Relaxed structures from a DFT study of these cases:
- MoO2Cl2 adsorbed on a full inhibitor layer of (dimethylamino)trimethylsilane (bound by SiMe3(NMe2) + H* → SiC3H9* + C2H7N; 2.5 per nm²) on amorphous Si2N2O with 1.7 NH2, 3.4 OH and 3.4 NH per nm²
- the reaction O-H* + MoO2Cl2 → O-MoO2Cl* + HCl at a full inhibitor layer of (dimethylamino)trimethylsilane (bound by SiMe3(NMe2) + H* → SiC3H9* + C2H7N; 2.5 per nm²) on amorphous Si2N2O with 1.7 NH2, 3.4 OH and 3.4 NH per nm²
- the reaction O-[C3H9Si]* + MoO2Cl2 → O-MoOCl2(O[C3H9Si])* at a full inhibitor layer of (dimethylamino)trimethylsilane (bound by SiMe3(NMe2) + H* → SiC3H9* + C2H7N; 2.5 per nm²) on amorphous Si2N2O with 1.7 NH2, 3.4 OH and 3.4 NH per nm²
- MoO2Cl2 adsorbed on a full inhibitor layer of (dimethylamino)trimethylsilane (bound by SiMe3(NMe2) + H* → SiC3H9* + C2H7N; 2.5 per nm²), less one molecule per cell, on amorphous Si2N2O with 1.7 NH2, 3.4 OH and 3.4 NH per nm²
- the reaction O-H* + MoO2Cl2 → O-MoO2Cl* + HCl at a full inhibitor layer of (dimethylamino)trimethylsilane (bound by SiMe3(NMe2) + H* → SiC3H9* + C2H7N; 2.5 per nm²), less one molecule per cell, on amorphous Si2N2O with 1.7 NH2, 3.4 OH and 3.4 NH per nm²
- the reaction O-[C3H9Si]* + MoO2Cl2 → O-MoOCl2(O[C3H9Si])* at a full inhibitor layer of (dimethylamino)trimethylsilane (bound by SiMe3(NMe2) + H* → SiC3H9* + C2H7N; 2.5 per nm²), less one molecule per cell, on amorphous Si2N2O with 1.7 NH2, 3.4 OH and 3.4 NH per nm²

They can include metastable forms and reference structures, such as a clean host or a free molecule. Learned potentials proposed many of the starting structures, and made any amorphous part.

A slab (C9Cl2H48MoN38O20Si38), relaxed in r2SCAN+rVV10 with the first 43 atoms held:
156
Lattice="10.922 0 0 0.0679 10.7905 0 0 0 30" pbc="T T F"
H 0.708 9.594 6
H 10.115 7.177 6.79
N 0.896 10.101 6.853
H 7.609 5.787 6.981
H 4.85 7.588 7.139
H 3.106 3.447 7.18
H 0.412 4.178 7.151
H 6.426 8.573 7.281
H 3.903 5.499 7.486
H 7.761 3.693 7.649
O 9.733 1.228 7.785
H 4.053 0.94 7.923
N 7.094 8.241 7.956
Si 10.594 10.637 7.956
N 2.712 3.195 8.079
Si 4.576 6.609 8.206
Si 7.427 6.565 8.23
Si 10.137 7.73 8.165
N 9.49 9.339 8.226
N 7.232 0.273 8.261
Si 1.631 9.395 8.302
H 3.095 9.39 8.338
N 7.762 3.069 8.437
Si 1.142 3.917 8.402
H 6.286 0.528 8.525
Si 8.35 1.501 8.583
N 0.922 7.84 8.628
Si 3.59 1.934 8.909
Si 7.85 9.495 8.861
N 6.018 6.035 9.082
N 8.939 6.819 9.06
N 0.775 10.541 9.269
N 3.588 7.161 9.469
O 0.424 2.97 9.571
N 1.164 5.246 9.554
Si 1.85 6.815 9.665
O 4.874 2.335 9.835
O 2.588 1.441 10.069
Si 8.107 3.356 10.133
N 8.503 1.684 10.305
N 9.365 4.446 10.44
Si 9.002 6.091 10.548
Si 0.161 4.258 10.594
Si 1.45 0.448 10.611
N 7.653 9.653 10.613
Si 6.163 5.466 10.73
N 6.687 3.83 10.95
Si 3.835 7.174 11.176
Si 7.765 0.535 11.254
Si 5.562 2.574 11.299
O 10.341 6.617 11.277
N 2.102 7.261 11.343
O 2.446 10.039 11.257
N 7.525 6.308 11.388
O 4.793 5.889 11.495
N 0.431 1.038 11.912
N 6.277 1.116 11.973
O 4.413 8.38 12.095
Si 1.802 8.789 12.053
N 0.133 9.119 12.107
O 4.615 3.403 12.313
N 0.427 4.02 12.327
Si 7.962 9.199 12.326
Si 10.426 7.637 12.547
N 8.789 10.724 12.537
Si 10.452 10.622 12.716
Si 0.85 2.422 12.88
Si 8.011 6.401 13.03
N 8.831 7.904 12.977
N 2.48 2.249 13.276
N 6.656 9.312 13.444
Si 5.962 0.174 13.459
Si 3.698 3.383 13.626
Si 4.008 8.972 13.608
Si 10.764 5.07 13.711
N 9.009 5.152 13.749
N 0.378 6.738 13.688
N 2.329 8.684 13.688
N 4.35 10.664 13.693
O 3.215 4.799 14.238
Si 3.287 1.111 14.316
O 0.044 2.153 14.307
N 6.876 6.412 14.281
O 10.645 10.503 14.365
O 6.613 1.004 14.717
Si 1.385 7.688 14.734
Si 6.425 8.044 14.705
N 4.383 2.378 14.836
O 6.823 3.681 14.846
N 4.752 8.167 14.898
Si 7.744 5.015 14.972
Si 0.404 0.865 15.241
N 0.622 4.575 15.164
N 2.078 0.531 15.342
H 4.185 7.433 15.319
Si 5.994 2.379 15.373
H 10.798 9.125 15.45
Si 2.228 5.039 15.541
H 0.25 3.769 15.641
N 2.352 6.726 15.768
H 2.34 10.466 15.849
O 0.51 8.51 15.855
O 7.23 8.364 16.073
N 8.38 5.07 16.536
H 7.741 0.416 16.678
O 10.778 0.989 16.748
H 2.138 7.006 16.718
H 9.003 5.828 16.776
O 2.676 4.315 16.929
N 6.054 2.43 17.078
H 4.934 6.439 17.149
H 4.937 10.149 17.147
H 7.821 4.792 17.328
H 9.151 10.278 17.301
H 6.96 2.42 17.527
C 8.126 10.574 17.506
H 5.434 1.804 17.573
Si 7.09 9.052 17.556
H 5.625 4.917 17.743
H 2.746 1.732 17.782
C 5.313 9.486 17.932
C 4.937 5.732 17.981
H 4.65 8.62 17.971
H 2.753 10.766 18.008
Si 0.431 0.922 18.308
Si 3.271 4.997 18.324
H 8.046 0.364 18.432
C 2.293 0.93 18.366
H 0.129 9.277 18.472
H 1.042 6.114 18.62
H 8.882 7.755 18.643
H 0.052 3.341 18.697
H 7.353 6.859 18.689
H 2.332 7.322 18.682
C 7.803 7.848 18.8
H 5.305 6.256 18.867
H 5.24 10.016 18.887
C 2.066 6.298 18.961
H 9.536 2.39 19.076
C 10.626 2.413 19.161
C 10.933 10.121 19.159
H 2.607 1.027 19.408
H 4.17 2.95 19.413
O 7.577 4.152 19.416
H 9.916 10.105 19.547
C 3.464 3.738 19.677
H 7.645 8.192 19.826
H 2.518 3.279 19.967
H 0.696 9.958 19.997
H 2.05 6.272 20.054
H 10.885 2.438 20.223
H 3.86 4.264 20.552
Mo 7.989 4.65 20.967
Cl 9.955 5.732 20.964
Cl 6.323 5.895 21.826
O 8.138 3.261 21.89

A slab (C9Cl2H48MoN38O20Si38), relaxed in r2SCAN+rVV10 with the first 43 atoms held:
156
Lattice="10.922 0 0 0.0679 10.7905 0 0 0 30" pbc="T T F"
H 0.708 9.594 6
H 10.115 7.177 6.79
N 0.896 10.101 6.853
H 7.609 5.787 6.981
H 4.85 7.588 7.139
H 3.106 3.447 7.18
H 0.412 4.178 7.151
H 6.426 8.573 7.281
H 3.903 5.499 7.486
H 7.761 3.693 7.649
O 9.733 1.228 7.785
H 4.053 0.94 7.923
N 7.094 8.241 7.956
Si 10.594 10.637 7.956
N 2.712 3.195 8.079
Si 4.576 6.609 8.206
Si 7.427 6.565 8.23
Si 10.137 7.73 8.165
N 9.49 9.339 8.226
N 7.232 0.273 8.261
Si 1.631 9.395 8.302
H 3.095 9.39 8.338
N 7.762 3.069 8.437
Si 1.142 3.917 8.402
H 6.286 0.528 8.525
Si 8.35 1.501 8.583
N 0.922 7.84 8.628
Si 3.59 1.934 8.909
Si 7.85 9.495 8.861
N 6.018 6.035 9.082
N 8.939 6.819 9.06
N 0.775 10.541 9.269
N 3.588 7.161 9.469
O 0.424 2.97 9.571
N 1.164 5.246 9.554
Si 1.85 6.815 9.665
O 4.874 2.335 9.835
O 2.588 1.441 10.069
Si 8.107 3.356 10.133
N 8.503 1.684 10.305
N 9.365 4.446 10.44
Si 9.002 6.091 10.548
Si 0.161 4.258 10.594
Si 1.45 0.447 10.612
N 7.656 9.652 10.614
Si 6.162 5.466 10.729
N 6.687 3.83 10.95
Si 3.834 7.174 11.177
Si 7.767 0.534 11.253
Si 5.562 2.574 11.299
O 10.341 6.62 11.276
N 2.1 7.262 11.343
O 2.446 10.038 11.258
N 7.525 6.309 11.387
O 4.793 5.889 11.495
N 0.434 1.037 11.914
N 6.274 1.111 11.967
O 4.411 8.38 12.095
Si 1.802 8.789 12.056
N 0.134 9.122 12.119
O 4.618 3.401 12.318
N 0.433 4.02 12.324
Si 7.963 9.199 12.327
Si 10.427 7.638 12.548
N 8.79 10.724 12.539
Si 10.453 10.626 12.726
Si 0.858 2.423 12.876
Si 8.012 6.402 13.028
N 8.833 7.904 12.977
N 2.486 2.249 13.281
N 6.655 9.306 13.446
Si 5.96 0.167 13.451
Si 3.705 3.381 13.634
Si 4.006 8.966 13.61
N 9.011 5.149 13.738
Si 10.766 5.07 13.705
N 0.378 6.738 13.689
N 2.328 8.68 13.691
N 4.35 10.659 13.696
O 3.214 4.796 14.243
Si 3.291 1.108 14.321
O 0.049 2.161 14.301
N 6.883 6.412 14.283
O 10.638 10.519 14.379
O 6.618 1.002 14.699
Si 1.381 7.688 14.738
Si 6.421 8.038 14.712
N 4.392 2.373 14.842
O 6.805 3.699 14.832
N 4.748 8.157 14.895
Si 7.755 5.013 14.964
Si 0.409 0.882 15.246
N 0.611 4.576 15.165
N 2.079 0.532 15.345
H 4.188 7.427 15.33
Si 6.012 2.376 15.364
H 10.804 9.141 15.443
Si 2.218 5.034 15.541
H 0.254 3.748 15.615
N 2.336 6.721 15.779
O 0.505 8.516 15.852
H 2.335 10.472 15.862
O 7.202 8.349 16.095
H 7.977 0.341 16.434
N 8.416 5.047 16.52
H 5.307 5.264 16.585
H 9.14 5.728 16.706
H 2.103 6.987 16.729
O 10.793 1.049 16.753
O 2.663 4.305 16.926
H 4.962 10.332 16.96
N 6.141 2.419 17.064
H 7.824 4.92 17.326
H 9.242 10.189 17.301
H 7.06 2.61 17.443
H 4.987 6.803 17.391
C 8.232 10.59 17.36
C 5.062 5.726 17.545
Si 7.073 9.169 17.512
H 5.729 1.651 17.575
H 2.84 1.663 17.739
C 5.317 9.739 17.808
H 4.615 8.912 17.934
H 2.651 10.736 18.083
H 8.131 0.504 18.194
Si 3.491 4.977 18.208
H 5.892 5.531 18.224
Si 0.454 1.168 18.304
H 0.422 3.645 18.342
C 2.301 0.96 18.374
H 2.529 7.286 18.646
H 8.631 7.643 18.653
H 5.259 10.358 18.709
H 9.77 2.973 18.772
C 10.849 2.852 18.909
C 7.643 8.045 18.894
H 1.344 6.009 18.95
C 2.402 6.272 19.036
H 10.908 9.629 18.954
H 4.453 2.88 19.131
H 6.962 7.208 19.057
H 2.631 1.095 19.408
O 7.606 4.273 19.433
C 10.772 10.613 19.413
C 3.864 3.711 19.515
H 9.721 10.718 19.677
H 7.733 8.597 19.834
H 0.17 2.984 19.967
H 2.957 3.321 19.98
H 2.636 6.319 20.103
H 4.449 4.211 20.293
H 0.433 10.623 20.339
Mo 8.17 4.515 20.998
Cl 9.968 5.86 20.999
O 6.932 5.27 21.836
Cl 8.579 2.524 21.959

A slab (C9H48N38O18Si38), relaxed in r2SCAN+rVV10 with the first 43 atoms held:
151
Lattice="10.922 0 0 0.0679 10.7905 0 0 0 27.5" pbc="T T F"
H 0.708 9.594 6
H 10.115 7.177 6.79
N 0.896 10.101 6.853
H 7.609 5.787 6.981
H 4.85 7.588 7.139
H 3.106 3.447 7.18
H 0.412 4.178 7.151
H 6.426 8.573 7.28
H 3.903 5.499 7.486
H 7.761 3.693 7.649
O 9.733 1.228 7.785
H 4.053 0.94 7.923
N 7.094 8.241 7.956
Si 10.594 10.637 7.956
N 2.712 3.195 8.079
Si 4.576 6.609 8.206
Si 7.427 6.565 8.23
Si 10.137 7.73 8.165
N 9.49 9.339 8.226
N 7.232 0.273 8.261
Si 1.631 9.395 8.302
H 3.095 9.39 8.338
N 7.762 3.069 8.437
Si 1.142 3.917 8.402
H 6.286 0.528 8.525
Si 8.35 1.501 8.583
N 0.922 7.84 8.628
Si 3.59 1.934 8.909
Si 7.85 9.495 8.861
N 6.018 6.035 9.082
N 8.939 6.819 9.06
N 0.775 10.541 9.269
N 3.588 7.161 9.469
O 0.424 2.97 9.571
N 1.164 5.246 9.554
Si 1.85 6.815 9.665
O 4.874 2.335 9.835
O 2.588 1.441 10.069
Si 8.107 3.356 10.133
N 8.503 1.684 10.305
N 9.365 4.446 10.44
Si 9.002 6.091 10.548
Si 0.161 4.258 10.594
Si 1.449 0.448 10.611
N 7.656 9.653 10.613
Si 6.163 5.466 10.73
N 6.687 3.83 10.95
Si 3.835 7.175 11.177
Si 7.766 0.535 11.253
Si 5.562 2.575 11.298
O 10.34 6.619 11.277
N 2.1 7.261 11.343
O 2.444 10.039 11.257
N 7.527 6.309 11.388
O 4.794 5.891 11.497
N 0.431 1.039 11.911
N 6.275 1.113 11.97
O 4.409 8.382 12.095
Si 1.8 8.79 12.052
N 0.131 9.12 12.109
O 4.613 3.402 12.312
N 0.428 4.022 12.326
Si 7.962 9.198 12.325
Si 10.426 7.637 12.549
N 8.788 10.723 12.538
Si 10.452 10.624 12.717
Si 0.851 2.424 12.876
Si 8.013 6.4 13.029
N 8.831 7.904 12.98
N 2.481 2.252 13.277
N 6.65 9.303 13.438
Si 5.96 0.165 13.452
Si 3.698 3.386 13.626
Si 4.003 8.972 13.607
Si 10.764 5.071 13.715
N 0.378 6.739 13.689
N 2.326 8.685 13.688
N 4.348 10.665 13.691
N 9.009 5.155 13.754
O 3.217 4.801 14.241
Si 3.287 1.112 14.316
O 0.044 2.158 14.302
N 6.866 6.403 14.267
O 10.644 10.51 14.367
O 6.615 0.989 14.71
Si 1.383 7.69 14.735
Si 6.418 8.033 14.698
N 4.382 2.382 14.84
O 6.825 3.654 14.771
N 4.747 8.163 14.893
Si 7.722 4.998 14.954
Si 0.406 0.874 15.238
N 0.626 4.576 15.166
N 2.078 0.533 15.34
Si 6.001 2.371 15.349
H 4.179 7.436 15.323
H 10.798 9.129 15.449
Si 2.231 5.042 15.543
H 0.26 3.763 15.637
N 2.35 6.73 15.771
H 2.335 10.466 15.844
O 0.51 8.515 15.855
O 7.223 8.333 16.069
H 7.892 0.34 16.504
N 8.27 5.023 16.551
O 10.782 1.02 16.743
H 2.124 7.009 16.719
O 2.685 4.318 16.931
H 8.766 5.825 16.908
N 6.102 2.422 17.061
H 5.001 10.26 17.086
H 9.229 10.182 17.235
H 7.709 4.575 17.26
H 4.858 6.518 17.264
C 8.219 10.551 17.39
H 5.304 2.024 17.54
H 6.946 2.054 17.479
Si 7.111 9.084 17.526
H 2.763 1.739 17.767
H 5.582 5.022 17.865
H 4.659 8.759 17.943
C 5.352 9.6 17.885
H 2.732 10.777 17.996
C 4.851 5.803 18.089
H 8.167 0.407 18.27
Si 0.433 0.988 18.304
C 2.296 0.949 18.356
Si 3.193 5.01 18.358
H 0.928 6.079 18.503
H 0.114 3.422 18.599
H 8.854 7.754 18.645
H 0.141 9.351 18.561
H 7.288 6.939 18.779
H 2.186 7.295 18.754
C 7.784 7.91 18.815
H 5.296 10.154 18.827
H 9.573 2.537 19.022
C 1.91 6.255 18.952
H 5.17 6.328 18.992
C 10.663 2.525 19.101
C 10.911 10.223 19.204
H 2.619 1.039 19.396
H 4.126 2.979 19.466
H 9.88 10.207 19.555
C 3.387 3.744 19.705
H 7.67 8.31 19.826
H 2.449 3.253 19.962
H 1.788 6.168 20.035
H 0.643 10.104 20.074
H 10.923 2.592 20.16
H 3.739 4.276 20.595

A slab (C9H48N38O18Si38), relaxed in r2SCAN+rVV10 with the first 43 atoms held:
151
Lattice="10.922 0 0 0.0679 10.7905 0 0 0 27.5" pbc="T T F"
H 0.708 9.594 6
H 10.115 7.177 6.79
N 0.896 10.101 6.853
H 7.609 5.787 6.981
H 4.85 7.588 7.139
H 3.106 3.447 7.18
H 0.412 4.178 7.151
H 6.426 8.573 7.28
H 3.903 5.499 7.486
H 7.761 3.693 7.649
O 9.733 1.228 7.785
H 4.053 0.94 7.923
N 7.094 8.241 7.956
Si 10.594 10.637 7.956
N 2.712 3.195 8.079
Si 4.576 6.609 8.206
Si 7.427 6.565 8.23
Si 10.137 7.73 8.165
N 9.49 9.339 8.226
N 7.232 0.273 8.261
Si 1.631 9.395 8.302
H 3.095 9.39 8.338
N 7.762 3.069 8.437
Si 1.142 3.917 8.402
H 6.286 0.528 8.525
Si 8.35 1.501 8.583
N 0.922 7.84 8.628
Si 3.59 1.934 8.909
Si 7.85 9.495 8.861
N 6.018 6.035 9.082
N 8.939 6.819 9.06
N 0.775 10.541 9.269
N 3.588 7.161 9.469
O 0.424 2.97 9.571
N 1.164 5.246 9.554
Si 1.85 6.815 9.665
O 4.874 2.335 9.835
O 2.588 1.441 10.069
Si 8.107 3.356 10.133
N 8.503 1.684 10.305
N 9.365 4.446 10.44
Si 9.002 6.091 10.548
Si 0.161 4.258 10.594
Si 1.45 0.448 10.611
N 7.655 9.656 10.616
Si 6.163 5.467 10.73
N 6.688 3.83 10.951
Si 3.834 7.178 11.176
Si 7.767 0.536 11.258
Si 5.561 2.575 11.298
O 10.343 6.621 11.273
N 2.1 7.263 11.342
O 2.446 10.04 11.258
N 7.524 6.314 11.385
O 4.796 5.896 11.498
N 0.435 1.039 11.915
N 6.276 1.115 11.979
O 4.407 8.388 12.093
Si 1.802 8.791 12.055
N 0.134 9.125 12.116
O 4.603 3.406 12.299
N 0.437 4.02 12.322
Si 7.963 9.199 12.329
Si 10.429 7.639 12.545
N 8.79 10.725 12.544
Si 10.455 10.628 12.728
Si 0.86 2.423 12.877
Si 8.018 6.405 13.024
N 8.836 7.906 12.975
N 2.486 2.25 13.293
N 6.654 9.298 13.45
Si 5.957 0.158 13.457
Si 3.71 3.383 13.627
Si 4.001 8.966 13.61
N 9.012 5.145 13.716
Si 10.764 5.073 13.698
N 0.377 6.739 13.687
N 2.324 8.684 13.692
N 4.347 10.658 13.706
O 3.219 4.799 14.239
Si 3.295 1.114 14.334
O 0.048 2.162 14.302
N 6.9 6.41 14.289
O 10.648 10.521 14.38
O 6.624 0.97 14.72
O 6.771 3.701 14.737
Si 1.376 7.693 14.739
Si 6.416 8.027 14.717
N 4.412 2.377 14.829
Si 7.745 4.992 14.938
N 4.742 8.141 14.884
N 0.606 4.579 15.162
Si 0.407 0.887 15.256
Si 6.043 2.367 15.333
H 4.176 7.426 15.333
N 2.081 0.552 15.367
H 10.8 9.144 15.447
Si 2.215 5.038 15.53
H 0.291 3.708 15.56
N 2.329 6.721 15.782
O 0.5 8.517 15.853
H 2.348 10.517 15.92
O 7.175 8.316 16.113
H 8.101 0.216 16.304
N 8.28 4.982 16.539
H 5.274 5.301 16.493
H 2.077 6.977 16.73
O 10.773 1.063 16.754
H 9.086 5.525 16.807
O 2.663 4.298 16.91
H 4.982 10.439 16.863
N 6.371 2.383 17.011
H 8.218 4.105 17.038
H 9.269 10.066 17.295
C 8.287 10.537 17.28
H 4.989 6.765 17.412
H 6.223 1.53 17.53
H 6.013 3.169 17.534
C 5.08 5.68 17.501
Si 7.047 9.196 17.495
C 5.302 9.838 17.718
H 2.828 1.49 17.781
H 4.583 9.021 17.819
H 8.214 0.533 18.033
H 0.44 3.711 18.14
H 5.975 5.485 18.095
Si 3.521 4.923 18.19
H 2.458 10.611 18.159
Si 0.392 1.24 18.317
C 2.212 0.866 18.427
H 5.221 10.453 18.62
H 2.505 7.196 18.659
H 8.441 7.589 18.744
C 10.889 2.987 18.808
H 9.806 3.134 18.76
C 7.51 8.123 18.949
H 4.393 2.712 18.997
C 2.499 6.2 19.109
H 1.459 5.881 19.213
H 6.746 7.382 19.191
H 10.669 9.799 19.152
C 3.901 3.585 19.426
C 10.527 0.038 19.511
H 2.548 0.984 19.46
H 9.482 0.24 19.743
H 0.284 3.208 19.831
H 7.672 8.742 19.836
H 2.99 3.24 19.92
H 2.903 6.317 20.119
H 4.556 4.004 20.195
H 0.172 0.099 20.445

A slab (C9Cl2H48MoN38O20Si38), relaxed in r2SCAN+rVV10 with the first 43 atoms held:
156
Lattice="10.922 0 0 0.0679 10.7905 0 0 0 30" pbc="T T F"
H 0.708 9.594 6
H 10.115 7.177 6.79
N 0.896 10.101 6.853
H 7.609 5.787 6.981
H 4.85 7.588 7.139
H 3.106 3.447 7.18
H 0.412 4.178 7.151
H 6.426 8.573 7.281
H 3.903 5.499 7.486
H 7.761 3.693 7.649
O 9.733 1.228 7.785
H 4.053 0.94 7.923
N 7.094 8.241 7.956
Si 10.594 10.637 7.956
N 2.712 3.195 8.079
Si 4.576 6.609 8.206
Si 7.427 6.565 8.23
Si 10.137 7.73 8.165
N 9.49 9.339 8.226
N 7.232 0.273 8.261
Si 1.631 9.395 8.302
H 3.095 9.39 8.338
N 7.762 3.069 8.437
Si 1.142 3.917 8.402
H 6.286 0.528 8.525
Si 8.35 1.501 8.583
N 0.922 7.84 8.628
Si 3.59 1.934 8.909
Si 7.85 9.495 8.861
N 6.018 6.035 9.082
N 8.939 6.819 9.06
N 0.775 10.541 9.269
N 3.588 7.161 9.469
O 0.424 2.97 9.571
N 1.164 5.246 9.554
Si 1.85 6.815 9.665
O 4.874 2.335 9.835
O 2.588 1.441 10.069
Si 8.107 3.356 10.133
N 8.503 1.684 10.305
N 9.365 4.446 10.44
Si 9.002 6.091 10.548
Si 0.161 4.258 10.594
Si 1.441 0.463 10.607
N 7.657 9.657 10.61
Si 6.167 5.473 10.74
N 6.683 3.83 10.955
Si 3.835 7.191 11.159
O 2.45 10.054 11.236
Si 7.762 0.538 11.257
Si 5.557 2.567 11.299
O 10.345 6.603 11.295
N 2.099 7.261 11.342
N 7.528 6.316 11.403
O 4.806 5.924 11.52
N 0.44 1.055 11.913
N 6.253 1.095 11.972
O 4.39 8.451 12.011
Si 1.786 8.807 12.009
N 0.122 9.134 12.041
O 4.584 3.381 12.299
N 0.474 4.019 12.327
Si 7.967 9.204 12.316
Si 10.433 7.665 12.535
N 8.792 10.73 12.538
Si 10.462 10.629 12.714
Si 0.869 2.409 12.92
Si 8.053 6.422 13.041
N 8.847 7.927 12.97
N 2.493 2.212 13.374
N 6.646 9.276 13.416
Si 5.962 0.133 13.462
Si 3.986 8.956 13.55
N 2.309 8.729 13.645
Si 3.744 3.331 13.661
Si 10.809 5.099 13.68
N 9.061 5.151 13.676
N 0.364 6.8 13.726
N 4.362 10.61 13.823
O 0.03 2.129 14.329
O 3.298 4.768 14.276
O 10.714 10.457 14.331
N 7 6.426 14.369
H 4.447 6.891 14.355
Si 3.287 1.088 14.452
O 6.763 3.703 14.583
N 4.669 7.841 14.65
O 6.703 0.94 14.676
Si 1.413 7.747 14.713
Si 6.368 8.015 14.682
N 4.47 2.331 14.857
Si 7.82 4.916 14.898
N 0.659 4.588 15.133
Si 0.34 0.822 15.295
Si 6.138 2.35 15.264
N 2.044 0.62 15.515
H 0.338 3.695 15.481
Si 2.262 4.99 15.559
N 2.321 6.702 15.772
H 3.27 7.073 15.87
O 0.803 8.627 15.972
O 6.784 8.591 16.115
H 9.376 8.574 16.232
H 2.345 10.738 16.236
H 5.367 4.957 16.279
N 8.447 4.63 16.433
H 4.832 0.308 16.707
O 10.534 0.942 16.734
H 9.39 4.91 16.652
H 8.213 3.721 16.822
Cl 9.273 7.417 16.788
H 4.05 9.546 16.812
N 6.638 2.384 16.89
O 2.726 4.212 16.893
H 4.914 6.415 17.141
H 8.103 0.142 17.184
C 5.204 5.371 17.277
C 4.764 10.202 17.311
H 6.638 1.516 17.402
H 6.276 3.121 17.474
H 0.449 3.867 17.529
Mo 1.183 7.706 17.638
Si 6.352 9.265 17.556
H 6.16 5.384 17.803
O 0.864 6.094 18.025
C 7.768 10.351 18.015
H 2.427 1.389 18.062
Si 3.824 4.448 18.132
O 2.758 8.08 18.14
H 4.464 1.989 18.202
Si 10.915 1.495 18.278
C 10.875 3.344 18.336
H 4.326 10.489 18.268
H 9.851 3.712 18.422
H 8.579 9.731 18.399
H 1.878 10.593 18.527
C 1.695 0.875 18.679
H 7.423 0.236 18.826
C 4.358 2.824 18.885
H 6.945 7.316 18.978
H 5.181 7.551 18.97
C 6.144 8.057 18.958
H 0.463 3.66 19.251
Cl 10.948 8.77 19.317
H 5.315 2.982 19.395
H 3.063 6.416 19.527
H 8.811 1.647 19.581
C 3.218 5.348 19.641
H 1.928 1.068 19.729
C 9.756 1.113 19.689
H 3.642 2.549 19.66
H 9.557 0.078 19.939
H 6.216 8.639 19.883
H 2.299 4.899 20.023
H 3.993 5.202 20.402
H 10.274 1.566 20.543

A slab (C9ClH47MoN38O20Si38), relaxed in r2SCAN+rVV10 with the first 43 atoms held:
154
Lattice="10.922 0 0 0.0679 10.7905 0 0 0 30" pbc="T T F"
H 0.708 9.594 6
H 10.115 7.177 6.79
N 0.896 10.101 6.853
H 7.609 5.787 6.981
H 4.85 7.588 7.139
H 3.106 3.447 7.18
H 0.412 4.178 7.151
H 6.426 8.573 7.281
H 3.903 5.499 7.486
H 7.761 3.693 7.649
O 9.733 1.228 7.785
H 4.053 0.94 7.923
N 7.094 8.241 7.956
Si 10.594 10.637 7.956
N 2.712 3.195 8.079
Si 4.576 6.609 8.206
Si 7.427 6.565 8.23
Si 10.137 7.73 8.165
N 9.49 9.339 8.226
N 7.232 0.273 8.261
Si 1.631 9.395 8.302
H 3.095 9.39 8.338
N 7.762 3.069 8.437
Si 1.142 3.917 8.402
H 6.286 0.528 8.525
Si 8.35 1.501 8.583
N 0.922 7.84 8.628
Si 3.59 1.934 8.909
Si 7.85 9.495 8.861
N 6.018 6.035 9.082
N 8.939 6.819 9.06
N 0.775 10.541 9.269
N 3.588 7.161 9.469
O 0.424 2.97 9.571
N 1.164 5.246 9.554
Si 1.85 6.815 9.665
O 4.874 2.335 9.835
O 2.588 1.441 10.069
Si 8.107 3.356 10.133
N 8.503 1.684 10.305
N 9.365 4.446 10.44
Si 9.002 6.091 10.548
Si 0.161 4.258 10.594
Si 1.439 0.465 10.61
N 7.66 9.659 10.62
Si 6.163 5.469 10.734
N 6.682 3.828 10.955
Si 3.834 7.197 11.166
O 2.448 10.059 11.249
Si 7.768 0.538 11.263
Si 5.555 2.568 11.302
O 10.348 6.613 11.269
N 2.101 7.272 11.342
N 7.527 6.311 11.383
O 4.807 5.928 11.516
N 0.443 1.06 11.918
N 6.256 1.097 11.974
Si 1.784 8.812 12.022
O 4.378 8.442 12.055
N 0.119 9.138 12.055
O 4.591 3.389 12.308
N 0.463 4.016 12.328
Si 7.97 9.212 12.337
Si 10.423 7.662 12.516
N 8.797 10.737 12.552
Si 10.47 10.638 12.731
Si 0.869 2.414 12.929
Si 8.04 6.407 13.014
N 8.839 7.913 12.961
N 2.496 2.23 13.376
Si 5.959 0.151 13.468
N 6.661 9.296 13.461
Si 3.972 8.97 13.587
Si 3.737 3.361 13.664
Si 10.795 5.082 13.68
N 9.048 5.155 13.699
N 0.367 6.77 13.672
N 2.286 8.737 13.675
N 4.359 10.63 13.825
O 0.047 2.145 14.346
O 3.283 4.809 14.258
N 6.93 6.4 14.279
O 10.753 10.482 14.339
Si 3.298 1.115 14.453
H 4.428 6.946 14.473
O 6.676 0.987 14.676
O 6.789 3.719 14.663
Si 1.345 7.735 14.688
N 4.675 7.905 14.718
Si 6.386 7.99 14.688
N 4.459 2.372 14.872
Si 7.788 4.98 14.919
N 0.666 4.606 15.132
Si 0.377 0.845 15.308
Si 6.118 2.379 15.309
N 2.08 0.62 15.528
Si 2.259 5.037 15.548
H 0.258 3.85 15.662
N 2.289 6.757 15.781
H 3.224 7.156 15.911
O 0.501 8.466 15.916
H 8.025 0.007 16.118
O 6.938 8.271 16.161
H 2.389 10.744 16.252
N 8.352 4.926 16.498
H 5.482 5.205 16.609
H 4.948 10.742 16.583
O 10.64 0.957 16.769
H 9.153 5.446 16.823
O 2.763 4.3 16.881
N 6.573 2.416 16.952
H 8.161 4.094 17.039
C 8.168 10.435 17.143
H 9.093 9.865 17.205
H 4.305 9.331 17.446
C 5.092 10.09 17.448
H 6.511 1.549 17.464
H 6.162 3.154 17.504
H 4.854 6.554 17.542
Si 6.777 9.281 17.456
C 5.167 5.508 17.611
Mo 0.985 7.612 17.557
H 8.197 0.501 17.794
O 0.622 5.984 17.834
H 0.978 3.601 17.897
H 4.214 2.042 18.047
H 10.153 3.654 18.065
Si 3.731 4.489 18.226
O 2.492 8.048 18.212
H 2.423 0.759 18.308
H 6.048 5.492 18.254
Si 0.009 1.355 18.366
H 4.951 10.686 18.354
C 0.141 3.193 18.454
C 4.143 2.781 18.842
C 1.57 0.519 18.941
H 7.646 7.499 18.95
C 6.91 8.3 19.034
Cl 10.384 8.508 19.003
H 1.55 10.227 19.001
H 5.948 7.859 19.307
H 5.076 2.775 19.414
H 8.724 1.659 19.471
H 3.354 2.473 19.528
H 0.241 3.521 19.492
C 9.579 0.991 19.608
H 2.881 6.391 19.63
C 2.968 5.311 19.709
H 9.289 10.76 19.674
H 7.221 8.949 19.857
H 1.805 0.867 19.951
H 1.991 4.894 19.952
H 3.638 5.091 20.548
H 10.027 1.25 20.575
